Relaxed structures from a DFT study of interstitial H in amorphous In-Ga oxide (In:Ga = 3:1)

They can include metastable forms and reference structures, such as a clean host or a free molecule. Learned potentials proposed many of the starting structures, and made any amorphous part.

A periodic cell (Ga18HIn54O108, charge +1), relaxed in r2SCAN:
181
Lattice="13.3473 0 0 0 13.3473 0 0 0 13.3473" pbc="T T T"
In 10.165 4.433 0.018
In 8.527 12.152 0.112
O 10.274 0.221 0.326
O 3.651 4.856 0.31
In 7.952 7.046 0.343
Ga 5.532 5.157 0.514
O 7.333 0.595 0.583
O 4.375 0.653 0.846
O 1.902 1.666 0.857
In 3.793 2.713 0.855
In 10.396 9.778 0.893
In 0.261 10.974 0.899
O 5.82 3.4 0.994
In 1.899 5.844 1.159
In 3.004 9.161 1.169
O 6.932 11.151 1.208
O 9.427 5.994 1.307
O 0.009 6.858 1.361
In 0.095 2.558 1.538
O 11.567 3.891 1.46
In 2.575 13.155 1.642
O 6.313 6.398 1.662
O 8.895 8.595 1.789
In 7.461 2.296 1.895
O 5.029 9.371 1.935
O 9.56 11.562 1.907
O 3.233 11.185 1.998
O 3.155 7.199 2.23
O 11.968 10.068 2.21
Ga 10.426 13.294 2.237
O 1.25 9.443 2.278
O 11.877 1.304 2.421
O 1.042 4.418 2.473
O 0.761 12.277 2.505
O 9.126 1.155 2.839
In 12.447 5.347 2.831
Ga 9.546 7.123 2.791
In 8.042 10.371 2.896
O 3.733 3.135 3.018
O 8.5 3.803 2.983
In 5.503 7.676 3.037
In 12.946 8.296 2.973
In 5.094 11.353 2.979
In 10.415 2.762 3.249
O 11.272 7.065 3.287
O 1.073 1.841 3.413
O 3.918 13.315 3.5
O 6.351 1.687 3.638
H 5.191 4.563 3.605
Ga 4.537 1.693 3.787
In 1.852 10.853 3.782
O 11.36 12.49 3.754
In 13.156 0.312 3.889
O 6.864 11.836 3.879
Ga 7.643 5.05 3.979
O 6.824 9.013 3.956
Ga 11.434 10.696 4.02
O 5.723 5.195 4.132
O 8.274 6.767 4.063
O 11.866 3.871 4.193
In 2.445 7.107 4.188
In 1.975 3.469 4.266
O 0.411 6.66 4.268
O 9.695 10 4.283
O 12.893 9.7 4.649
O 3.859 10.912 4.741
In 7.13 0.242 4.95
O 4.372 7.688 4.881
O 2.088 9.052 5.087
O 1.488 12.502 5.126
O 2.798 5.266 5.177
O 3.842 1.768 5.571
O 10.116 2.188 5.573
O 7.998 4.602 5.706
In 7.499 8.225 5.724
In 3.58 12.885 5.661
O 12.508 0.861 5.845
Ga 3.986 9.381 5.776
Ga 9.328 10.973 5.803
O 8.784 12.714 5.88
In 4.692 5.699 6.045
O 0.751 3.616 6.106
Ga 8.606 2.983 6.19
In 12.022 3.088 6.161
In 0.318 5.764 6.238
Ga 0.573 9.215 6.168
O 11.063 11.275 6.29
O 5.579 12.882 6.326
O 7.192 1.814 6.471
O 5.74 9.538 6.527
In 10.647 0.178 6.56
O 11.644 5.362 6.567
O 6.305 6.868 6.826
O 8.282 9.962 6.897
In 0.5 12.735 6.937
In 5.005 2.239 7.214
O 8.966 7.163 7.18
O 0.436 7.686 7.151
O 0.412 10.595 7.344
In 6.489 11.323 7.444
O 5.486 4.288 7.492
Ga 10.707 6.553 7.532
In 7.694 5.444 7.635
O 3.342 9.354 7.564
O 3.834 6.515 7.85
O 2.703 12.423 7.766
O 8.743 3.562 7.973
O 0.993 1.119 8.06
O 11.236 8.301 8.117
O 0.905 5.251 8.222
In 5.162 8.327 8.221
In 11.832 10.654 8.185
O 12.113 12.754 8.192
O 11.964 2.737 8.309
In 1.28 3.214 8.326
O 9.731 0.828 8.384
In 7.792 1.51 8.577
O 3.234 2.287 8.641
In 9.021 8.871 8.621
Ga 3.239 10.837 8.67
Ga 2.283 6.269 8.81
O 5.792 1.418 8.936
O 7.463 12.549 8.92
O 5.044 11.127 8.999
Ga 2.472 0.464 9.075
O 10.347 5.608 9.144
In 13.076 7.99 9.203
O 7.005 8.839 9.163
In 10.364 3.484 9.432
In 4.99 5.307 9.394
O 10.059 10.679 9.366
In 12.663 0.985 9.479
O 7.124 5.841 9.643
O 1.657 7.639 9.803
In 9.515 12.635 9.816
O 2.979 4.952 9.952
O 12.699 9.942 10.11
O 4.729 7.5 10.206
O 2.491 10.343 10.264
In 5.74 12.668 10.263
O 0.554 2.638 10.37
O 8.53 2.706 10.399
O 0.992 13.166 10.394
O 3.677 0.2 10.454
In 4.544 2.179 10.532
O 9.55 8.149 10.525
Ga 10.46 6.552 10.739
O 11.169 0.323 10.795
O 5.562 3.93 10.823
In 6.789 7.63 10.83
O 12.287 6.929 10.886
In 2.941 8.431 11.203
In 10.858 9.727 11.225
In 7.562 4.426 11.3
In 0.883 11.194 11.307
O 11.179 3.73 11.486
O 8.392 12.955 11.494
O 6.063 1.103 11.617
Ga 12.878 3.182 11.82
In 2.366 4.609 11.848
O 9.275 5.74 11.914
O 3.1 2.589 12.029
In 1.708 0.923 12.132
In 8.2 1.526 12.132
O 5.65 11.816 12.222
Ga 11.696 0.059 12.541
O 6.557 5.882 12.466
O 1.907 6.721 12.491
O 9.554 10.594 12.543
O 7.21 8.61 12.56
O 12.42 11.668 12.61
In 13.297 7.631 12.678
O 12.929 1.502 12.776
O 4.069 8.992 12.776
O 1.108 9.495 12.78
O 0.63 4.157 12.941
O 11.497 8.62 12.916
Ga 5.702 0.076 13.143
O 1.706 12.348 13.084
O 8.42 3.268 13.225
In 5.825 9.984 13.268

A periodic cell (Ga18HIn54O108, charge +1), relaxed in HSE06:
181
Lattice="13.3473 0 0 0 13.3473 0 0 0 13.3473" pbc="T T T"
In 10.148 4.428 0.004
In 8.565 12.159 0.109
O 10.315 0.197 0.328
O 3.64 4.84 0.329
In 7.911 7.037 0.355
Ga 5.528 5.14 0.532
O 7.334 0.595 0.583
O 4.377 0.653 0.851
O 1.903 1.667 0.884
In 3.788 2.704 0.884
In 10.388 9.762 0.867
In 0.273 10.984 0.906
O 5.808 3.392 1.037
O 7.003 11.106 1.146
In 1.897 5.87 1.152
In 3.008 9.175 1.189
O 9.39 5.985 1.289
O 11.561 3.903 1.44
O 0.015 6.871 1.351
In 0.09 2.561 1.538
In 2.59 13.147 1.642
O 6.266 6.424 1.66
O 8.903 8.587 1.778
In 7.452 2.271 1.922
O 5.037 9.391 1.944
O 9.586 11.55 1.902
O 3.234 11.184 2.022
O 3.127 7.22 2.236
O 11.975 10.045 2.166
Ga 10.447 13.298 2.226
O 1.252 9.459 2.291
O 11.889 1.319 2.42
O 1.032 4.437 2.449
O 0.778 12.285 2.507
O 9.154 1.172 2.799
In 12.439 5.343 2.816
Ga 9.544 7.111 2.772
In 8.045 10.376 2.873
O 8.483 3.787 2.994
In 5.507 7.704 3.046
In 12.954 8.289 2.962
In 5.066 11.343 3.021
O 3.721 3.104 3.051
In 10.412 2.768 3.234
O 11.279 7.058 3.236
O 1.034 1.885 3.429
O 3.905 13.304 3.52
H 5.208 4.575 3.629
O 6.349 1.646 3.656
O 11.396 12.48 3.717
Ga 4.537 1.673 3.819
In 1.85 10.864 3.791
O 6.854 11.85 3.809
In 13.162 0.324 3.885
Ga 11.424 10.686 3.934
Ga 7.658 5.043 4.001
O 6.856 9.003 3.955
O 8.299 6.752 4.063
In 1.95 3.51 4.239
O 11.828 3.892 4.185
O 5.74 5.201 4.152
In 2.438 7.119 4.193
O 0.414 6.656 4.272
O 9.698 10.028 4.27
O 12.846 9.683 4.631
O 3.844 10.899 4.759
O 4.361 7.701 4.872
In 7.098 0.203 4.981
O 2.062 9.057 5.092
O 1.497 12.502 5.136
O 2.818 5.275 5.153
O 3.899 1.707 5.617
O 10.113 2.192 5.588
O 7.998 4.584 5.723
In 7.497 8.224 5.73
In 3.589 12.865 5.689
O 12.496 0.852 5.833
Ga 3.973 9.374 5.793
Ga 9.338 10.983 5.797
O 8.797 12.723 5.827
In 4.689 5.711 6.048
In 12.011 3.092 6.146
O 0.732 3.634 6.084
Ga 8.598 2.965 6.21
In 0.302 5.776 6.247
Ga 0.529 9.216 6.15
O 11.034 11.313 6.347
O 5.595 12.784 6.322
O 7.185 1.798 6.488
O 5.735 9.518 6.536
In 10.641 0.182 6.569
O 11.648 5.367 6.58
O 6.312 6.861 6.814
O 8.285 9.96 6.88
In 0.495 12.744 6.926
In 5.006 2.271 7.245
O 8.966 7.159 7.184
O 0.408 7.694 7.151
O 0.38 10.602 7.317
O 5.466 4.304 7.491
Ga 10.708 6.557 7.541
In 6.489 11.279 7.489
In 7.697 5.447 7.632
O 3.35 9.351 7.577
O 2.702 12.416 7.779
O 3.852 6.518 7.866
O 8.727 3.561 7.986
O 1.003 1.121 8.051
O 11.231 8.297 8.128
O 0.973 5.237 8.19
In 5.165 8.318 8.224
In 11.833 10.694 8.204
O 12.144 12.774 8.198
O 11.911 2.713 8.287
In 1.287 3.205 8.302
O 9.693 0.774 8.379
In 7.786 1.502 8.588
In 9.037 8.876 8.604
O 3.228 2.3 8.656
Ga 3.234 10.83 8.682
Ga 2.301 6.276 8.832
O 5.796 1.433 8.938
O 5.035 11.1 9.023
O 7.437 12.525 8.956
Ga 2.471 0.466 9.081
O 10.355 5.603 9.143
O 7.02 8.834 9.137
In 13.082 8.021 9.201
In 10.358 3.493 9.433
In 4.999 5.305 9.401
O 10.056 10.682 9.369
In 12.671 1 9.473
O 7.115 5.847 9.639
O 1.659 7.649 9.805
In 9.506 12.627 9.837
O 3.008 4.998 10
O 12.691 9.955 10.105
O 4.746 7.527 10.211
O 0.519 2.667 10.323
O 2.473 10.339 10.271
In 5.718 12.65 10.273
O 3.707 0.196 10.424
O 8.526 2.705 10.399
O 1.019 13.196 10.415
In 4.547 2.168 10.543
O 9.543 8.143 10.505
Ga 10.466 6.553 10.73
O 11.19 0.307 10.779
O 5.58 3.911 10.796
In 6.809 7.641 10.803
O 12.288 6.96 10.875
In 2.951 8.433 11.206
In 10.854 9.699 11.204
In 7.566 4.43 11.295
In 0.897 11.212 11.325
O 11.178 3.728 11.479
O 8.418 12.979 11.515
O 6.054 1.09 11.623
Ga 12.88 3.193 11.798
In 2.379 4.602 11.866
O 9.283 5.727 11.892
O 3.096 2.572 12.034
In 8.156 1.539 12.127
In 1.699 0.928 12.166
O 5.634 11.815 12.229
Ga 11.714 0.063 12.524
O 6.558 5.846 12.486
O 1.904 6.73 12.497
O 9.599 10.614 12.523
O 7.18 8.579 12.551
O 12.478 11.7 12.616
In 13.299 7.65 12.675
O 12.945 1.515 12.758
O 4.045 9.03 12.789
O 1.09 9.513 12.792
O 0.638 4.157 12.912
O 11.491 8.614 12.896
O 1.74 12.361 13.095
Ga 5.706 0.066 13.154
O 8.41 3.269 13.205
In 5.825 9.983 13.259

A periodic cell (Ga18HIn54O108, charge -1), relaxed in r2SCAN:
181
Lattice="13.3473 0 0 0 13.3473 0 0 0 13.3473" pbc="T T T"
In 10.167 4.441 0.023
In 8.507 12.162 0.114
O 10.257 0.23 0.319
O 3.638 4.856 0.329
In 7.928 7.068 0.339
Ga 5.54 5.163 0.519
O 7.305 0.615 0.59
O 4.345 0.656 0.805
O 1.877 1.652 0.864
In 3.775 2.715 0.887
In 10.386 9.795 0.862
In 0.288 10.987 0.887
O 5.803 3.396 0.99
In 1.889 5.855 1.157
In 3.042 9.129 1.228
O 6.938 11.133 1.192
O 9.393 5.987 1.304
O 0.006 6.867 1.319
In 0.075 2.555 1.547
O 11.558 3.903 1.462
O 6.29 6.477 1.573
In 2.59 13.151 1.659
O 8.9 8.601 1.765
O 9.549 11.568 1.9
In 7.4 2.311 1.957
O 5.05 9.32 1.996
O 3.235 11.162 1.989
O 3.112 7.193 2.247
O 11.97 10.092 2.159
Ga 10.402 13.32 2.228
O 1.245 9.462 2.261
O 11.844 1.317 2.423
O 1.02 4.429 2.457
O 0.758 12.292 2.508
O 9.105 1.189 2.811
In 12.442 5.367 2.834
Ga 9.549 7.126 2.771
In 12.945 8.317 2.934
In 8.023 10.335 2.886
O 3.621 3.007 3.032
O 8.43 3.83 3.044
In 5.08 11.319 3.007
In 5.503 7.567 3.14
In 10.369 2.801 3.247
O 11.284 7.096 3.2
O 0.993 1.883 3.437
O 3.903 13.259 3.488
O 6.3 1.622 3.664
O 11.338 12.502 3.74
In 1.841 10.87 3.785
O 6.87 11.821 3.842
In 13.132 0.317 3.898
Ga 4.486 1.648 3.861
Ga 11.409 10.706 3.946
Ga 7.56 5.133 4.02
O 6.863 8.954 3.962
O 5.808 5.674 4.127
O 11.835 3.893 4.186
O 0.351 6.715 4.226
O 8.47 6.751 4.169
In 2.398 7.161 4.205
In 1.944 3.505 4.264
O 9.699 10.008 4.253
O 12.83 9.713 4.623
O 3.84 10.885 4.751
In 7.067 0.188 5.002
O 4.27 7.724 4.953
O 2.015 9.108 5.089
O 1.469 12.49 5.138
O 2.542 5.358 5.251
O 10.101 2.191 5.557
O 3.839 1.552 5.652
H 4.541 3.777 5.744
O 7.898 4.573 5.732
In 7.528 8.129 5.709
In 3.603 12.8 5.731
Ga 3.958 9.373 5.812
Ga 9.322 10.964 5.778
O 12.48 0.842 5.857
O 8.786 12.706 5.853
In 4.742 5.594 5.984
O 0.722 3.545 6.13
Ga 0.494 9.217 6.141
Ga 8.573 2.974 6.162
In 11.99 3.104 6.157
In 0.42 5.741 6.208
O 11.034 11.285 6.319
O 5.622 12.699 6.337
O 7.169 1.801 6.468
O 5.727 9.506 6.534
In 10.619 0.177 6.574
O 11.718 5.353 6.565
O 6.316 6.858 6.871
O 8.304 9.911 6.858
In 0.476 12.719 6.937
O 0.406 7.681 7.119
In 4.968 2.456 7.186
O 8.985 7.095 7.209
O 0.372 10.58 7.344
Ga 10.734 6.508 7.528
In 6.512 11.212 7.519
O 3.331 9.328 7.596
In 7.666 5.389 7.696
O 3.871 6.437 7.829
O 2.689 12.385 7.797
O 5.748 4.315 7.859
O 8.798 3.527 7.95
O 0.989 1.086 8.065
O 11.234 8.278 8.12
O 0.926 5.242 8.232
In 5.17 8.242 8.175
In 11.804 10.652 8.193
O 12.098 12.747 8.211
O 11.969 2.71 8.311
In 1.226 3.191 8.306
O 9.686 0.818 8.389
In 7.736 1.522 8.563
O 3.199 2.329 8.646
In 9.036 8.833 8.577
Ga 3.238 10.804 8.7
Ga 2.333 6.23 8.8
O 5.723 1.419 8.879
O 7.446 12.536 8.943
O 5.024 11.124 9.048
Ga 2.483 0.474 9.059
O 10.404 5.568 9.147
O 7.011 8.909 9.116
In 13.106 7.981 9.171
In 10.357 3.44 9.435
O 10.03 10.667 9.368
In 12.664 0.963 9.495
In 5.049 5.362 9.545
O 7.22 5.901 9.732
O 1.691 7.626 9.764
In 9.482 12.632 9.824
O 3.024 4.981 10.009
O 12.683 9.926 10.1
O 4.775 7.523 10.215
O 2.476 10.32 10.289
In 5.708 12.688 10.259
O 0.542 2.624 10.367
O 8.5 2.705 10.394
O 0.977 13.15 10.411
O 3.645 0.232 10.47
In 4.542 2.216 10.508
O 9.515 8.122 10.506
Ga 10.472 6.54 10.72
O 11.149 0.315 10.794
In 6.878 7.709 10.801
O 12.295 6.944 10.861
O 5.564 3.933 10.962
In 2.94 8.405 11.21
In 10.832 9.701 11.201
In 7.585 4.444 11.338
In 0.859 11.182 11.301
O 11.169 3.691 11.487
O 8.38 12.975 11.511
O 6.047 1.098 11.595
Ga 12.872 3.159 11.82
In 2.362 4.595 11.869
O 9.321 5.745 11.923
O 3.094 2.583 12.036
In 1.731 0.903 12.137
In 8.169 1.546 12.144
O 5.633 11.813 12.225
Ga 11.681 0.055 12.54
O 6.562 5.903 12.457
O 1.904 6.726 12.476
O 9.567 10.631 12.513
O 7.231 8.662 12.551
O 12.416 11.675 12.617
In 13.282 7.64 12.659
O 1.059 9.495 12.75
O 12.922 1.487 12.776
O 4.045 8.993 12.797
O 0.61 4.155 12.933
O 11.447 8.589 12.891
Ga 5.689 0.079 13.132
O 1.717 12.332 13.091
O 8.415 3.292 13.218
In 5.801 9.974 13.289

A periodic cell (Ga18HIn54O108, charge -1), relaxed in HSE06:
181
Lattice="13.3473 0 0 0 13.3473 0 0 0 13.3473" pbc="T T T"
In 10.151 4.441 0.012
In 8.542 12.166 0.113
O 10.296 0.207 0.321
O 3.625 4.832 0.343
In 7.878 7.057 0.354
Ga 5.531 5.14 0.539
O 7.308 0.613 0.591
O 4.346 0.655 0.811
In 10.374 9.775 0.84
O 1.875 1.651 0.893
In 3.768 2.703 0.916
In 0.3 10.995 0.888
O 5.79 3.381 1.03
In 1.879 5.871 1.142
O 7.001 11.09 1.141
O 9.349 5.98 1.288
O 0.009 6.88 1.302
In 3.054 9.132 1.256
O 11.55 3.919 1.447
In 0.069 2.561 1.554
O 6.233 6.495 1.572
In 2.606 13.14 1.663
O 8.899 8.595 1.756
O 9.569 11.557 1.896
In 7.391 2.287 1.983
O 5.056 9.328 2.015
O 3.239 11.157 2.018
O 11.973 10.072 2.116
O 3.075 7.203 2.247
Ga 10.422 13.325 2.219
O 1.246 9.477 2.266
O 11.853 1.334 2.424
O 1.008 4.443 2.436
O 0.773 12.297 2.51
O 9.13 1.206 2.777
In 12.436 5.368 2.826
Ga 9.543 7.116 2.752
In 12.949 8.313 2.918
In 8.024 10.344 2.871
O 3.61 2.984 3.061
O 8.412 3.816 3.053
O 11.285 7.093 3.144
In 5.055 11.301 3.054
In 10.366 2.809 3.24
In 5.52 7.579 3.166
O 0.956 1.924 3.455
O 3.888 13.253 3.505
O 6.298 1.589 3.678
O 11.372 12.494 3.702
In 1.835 10.879 3.794
O 6.855 11.835 3.79
In 13.138 0.328 3.893
Ga 4.486 1.632 3.886
Ga 11.398 10.7 3.868
Ga 7.571 5.128 4.04
O 6.889 8.953 3.97
In 1.925 3.538 4.245
O 11.803 3.914 4.182
O 5.823 5.69 4.152
O 0.341 6.721 4.22
O 8.479 6.746 4.162
In 2.381 7.175 4.201
O 9.699 10.035 4.242
O 12.788 9.701 4.602
O 3.822 10.878 4.776
O 4.251 7.733 4.942
In 7.047 0.16 5.026
O 1.988 9.113 5.086
O 1.478 12.494 5.146
O 2.52 5.373 5.233
O 10.105 2.2 5.568
O 3.906 1.516 5.688
O 7.915 4.566 5.744
In 7.536 8.126 5.715
O 12.469 0.829 5.844
H 4.468 3.796 5.785
Ga 3.946 9.365 5.828
Ga 9.33 10.973 5.775
O 8.8 12.716 5.796
In 3.609 12.788 5.758
In 4.74 5.602 5.99
O 0.707 3.552 6.122
Ga 0.453 9.217 6.121
Ga 8.575 2.964 6.179
In 11.983 3.115 6.15
In 0.422 5.75 6.214
O 5.633 12.632 6.335
O 11.005 11.317 6.374
O 7.175 1.791 6.476
O 5.719 9.493 6.545
In 10.614 0.182 6.578
O 11.734 5.36 6.576
O 8.307 9.908 6.844
O 6.323 6.86 6.864
In 0.469 12.73 6.925
O 0.387 7.689 7.116
In 4.972 2.475 7.212
O 8.989 7.09 7.213
O 0.342 10.587 7.313
Ga 10.742 6.51 7.533
O 3.337 9.322 7.607
In 6.505 11.178 7.553
In 7.664 5.391 7.693
O 3.885 6.441 7.839
O 2.692 12.376 7.807
O 5.749 4.335 7.853
O 8.788 3.528 7.964
O 1.001 1.085 8.06
O 11.234 8.274 8.127
O 0.987 5.227 8.207
In 5.176 8.232 8.175
In 11.808 10.691 8.213
O 12.13 12.765 8.216
O 11.913 2.683 8.291
In 1.247 3.183 8.282
O 9.648 0.762 8.377
In 7.739 1.528 8.57
In 9.055 8.838 8.559
O 3.201 2.333 8.658
Ga 3.235 10.795 8.71
Ga 2.351 6.236 8.818
O 5.739 1.447 8.88
O 7.421 12.506 8.977
Ga 2.483 0.47 9.066
O 10.418 5.568 9.146
O 7.028 8.903 9.093
O 5.018 11.096 9.067
In 13.115 8.011 9.167
In 10.355 3.455 9.441
O 10.032 10.671 9.372
In 12.673 0.978 9.489
In 5.063 5.358 9.552
O 7.215 5.903 9.736
O 1.694 7.632 9.766
In 9.47 12.623 9.839
O 3.051 5.019 10.046
O 12.677 9.939 10.094
O 4.793 7.535 10.215
O 0.509 2.651 10.32
O 2.462 10.312 10.293
In 5.695 12.662 10.272
O 3.686 0.218 10.434
O 8.504 2.703 10.394
O 1.008 13.178 10.431
In 4.549 2.198 10.517
O 9.512 8.12 10.486
Ga 10.48 6.545 10.712
O 11.168 0.301 10.777
In 6.9 7.719 10.773
O 5.581 3.911 10.936
O 12.298 6.976 10.85
In 2.949 8.404 11.217
In 10.831 9.681 11.184
In 7.591 4.444 11.336
In 0.873 11.197 11.313
O 11.172 3.692 11.483
O 8.408 12.994 11.531
O 6.044 1.079 11.6
Ga 12.877 3.172 11.798
In 2.38 4.583 11.88
O 9.332 5.732 11.901
O 3.087 2.559 12.035
In 8.132 1.554 12.137
In 1.714 0.908 12.175
O 5.622 11.809 12.237
Ga 11.697 0.061 12.521
O 6.564 5.856 12.486
O 1.906 6.735 12.477
O 7.195 8.627 12.542
O 9.602 10.642 12.498
O 12.47 11.708 12.617
In 13.284 7.658 12.653
O 1.036 9.514 12.749
O 12.937 1.501 12.757
O 4.021 9.029 12.812
O 0.623 4.157 12.903
O 11.443 8.587 12.872
Ga 5.693 0.07 13.144
O 1.746 12.342 13.106
O 8.411 3.292 13.192
In 5.8 9.971 13.287

A periodic cell (Ga18HIn54O108, charge +1), relaxed in r2SCAN:
181
Lattice="13.3473 0 0 0 13.3473 0 0 0 13.3473" pbc="T T T"
In 10.16 4.413 0.014
In 8.538 12.149 0.136
O 10.304 0.199 0.349
O 3.653 4.828 0.28
In 7.99 7.038 0.29
Ga 5.542 5.168 0.492
O 7.342 0.586 0.59
In 3.837 2.669 0.675
O 4.402 0.635 0.834
O 1.949 1.66 0.853
In 10.405 9.772 0.898
In 0.293 10.944 0.874
O 5.807 3.399 0.986
In 1.878 5.795 1.14
In 3.063 9.071 1.228
O 6.915 11.13 1.234
O 9.451 5.988 1.286
O 0.005 6.832 1.352
In 0.125 2.539 1.541
O 11.563 3.872 1.461
O 6.356 6.423 1.564
In 2.611 13.111 1.614
O 8.906 8.582 1.779
In 7.484 2.318 1.887
O 9.557 11.553 1.929
O 5.061 9.248 1.99
O 3.281 11.136 1.989
O 3.117 7.12 2.238
O 1.26 9.425 2.242
O 11.987 10.064 2.198
Ga 10.451 13.291 2.25
O 11.921 1.31 2.444
O 1.032 4.379 2.482
O 0.792 12.262 2.484
O 9.148 1.162 2.833
In 12.437 5.337 2.82
Ga 9.552 7.103 2.783
In 8.052 10.327 2.906
O 3.784 3.161 3.008
O 8.476 3.816 3.022
In 12.959 8.285 2.964
In 5.125 11.231 3.001
In 5.568 7.512 3.124
H 4.427 3.892 3.151
In 10.416 2.778 3.254
O 11.285 7.06 3.27
O 1.174 1.811 3.425
O 3.891 13.298 3.482
O 6.35 1.67 3.614
O 11.389 12.484 3.747
Ga 4.556 1.621 3.796
In 1.857 10.837 3.764
In 13.194 0.303 3.891
O 6.87 11.795 3.905
Ga 7.546 5.084 3.98
O 6.828 8.982 3.973
Ga 11.435 10.688 4.003
O 5.712 5.431 4.051
O 8.339 6.758 4.091
O 11.899 3.853 4.198
In 2.442 7.076 4.208
In 1.879 3.478 4.343
O 0.406 6.634 4.274
O 9.705 9.989 4.29
O 12.88 9.687 4.638
O 3.849 10.908 4.747
In 7.14 0.221 4.934
O 4.323 7.706 4.918
O 2.811 5.209 5.148
O 2.061 9.058 5.066
O 1.471 12.49 5.12
O 3.825 1.776 5.536
O 10.104 2.187 5.567
O 7.94 4.594 5.703
In 7.525 8.205 5.732
In 3.56 12.868 5.655
O 12.508 0.861 5.839
Ga 3.966 9.373 5.783
Ga 9.329 10.958 5.811
O 8.787 12.703 5.877
In 4.76 5.678 5.953
Ga 8.588 2.99 6.164
In 11.988 3.084 6.183
O 0.711 3.621 6.153
Ga 0.563 9.222 6.16
In 0.262 5.778 6.253
O 11.062 11.275 6.292
O 5.56 12.902 6.314
O 7.192 1.797 6.445
O 5.726 9.55 6.529
In 10.648 0.167 6.557
O 11.6 5.353 6.574
O 6.308 6.885 6.852
O 8.28 9.957 6.911
In 0.489 12.733 6.939
O 0.43 7.695 7.146
In 5.014 2.216 7.181
O 8.954 7.164 7.202
O 0.4 10.597 7.341
In 6.476 11.324 7.432
O 5.49 4.262 7.452
In 7.684 5.435 7.628
Ga 10.687 6.555 7.551
O 3.318 9.338 7.564
O 2.689 12.415 7.75
O 3.83 6.478 7.795
O 8.739 3.546 7.96
O 0.984 1.129 8.06
O 11.231 8.295 8.125
O 0.873 5.271 8.228
In 5.15 8.297 8.195
In 11.819 10.642 8.183
O 12.107 12.749 8.195
O 11.943 2.731 8.321
O 9.731 0.812 8.385
In 1.29 3.234 8.354
In 7.796 1.496 8.552
O 3.239 2.269 8.611
In 8.986 8.869 8.653
Ga 3.231 10.826 8.659
Ga 2.283 6.285 8.77
O 5.799 1.404 8.911
O 7.459 12.537 8.92
O 5.029 11.136 8.983
Ga 2.464 0.455 9.058
O 10.329 5.599 9.156
In 13.068 7.974 9.205
O 6.971 8.824 9.188
In 4.961 5.27 9.332
In 10.35 3.481 9.437
O 10.049 10.676 9.373
In 12.653 0.986 9.475
O 7.087 5.83 9.62
O 1.653 7.632 9.793
In 9.51 12.63 9.825
O 2.944 4.915 9.893
O 12.692 9.935 10.099
O 4.663 7.479 10.182
O 2.489 10.348 10.257
In 5.736 12.639 10.267
O 3.671 0.183 10.436
O 0.546 2.639 10.374
O 8.516 2.705 10.396
O 0.981 13.158 10.384
In 4.547 2.153 10.487
O 9.574 8.151 10.533
Ga 10.457 6.547 10.747
O 11.169 0.323 10.804
O 5.533 3.915 10.794
In 6.688 7.602 10.839
O 12.289 6.9 10.888
In 2.904 8.445 11.219
In 10.859 9.729 11.229
In 7.541 4.427 11.255
In 0.864 11.18 11.279
O 11.178 3.713 11.498
O 8.4 12.952 11.512
O 6.046 1.081 11.62
Ga 12.879 3.175 11.832
In 2.359 4.625 11.807
O 9.262 5.724 11.908
O 3.079 2.577 11.963
In 1.697 0.9 12.118
In 8.174 1.525 12.126
O 5.666 11.775 12.225
O 6.541 5.875 12.409
Ga 11.706 0.046 12.544
O 1.902 6.7 12.48
O 7.219 8.604 12.53
O 9.563 10.6 12.555
O 12.434 11.658 12.602
In 13.289 7.615 12.672
O 1.095 9.47 12.714
O 12.946 1.491 12.787
O 4.069 8.963 12.791
O 0.651 4.144 12.946
O 11.493 8.61 12.914
Ga 5.729 0.026 13.147
O 1.725 12.332 13.073
O 8.412 3.247 13.244
In 5.832 9.937 13.3
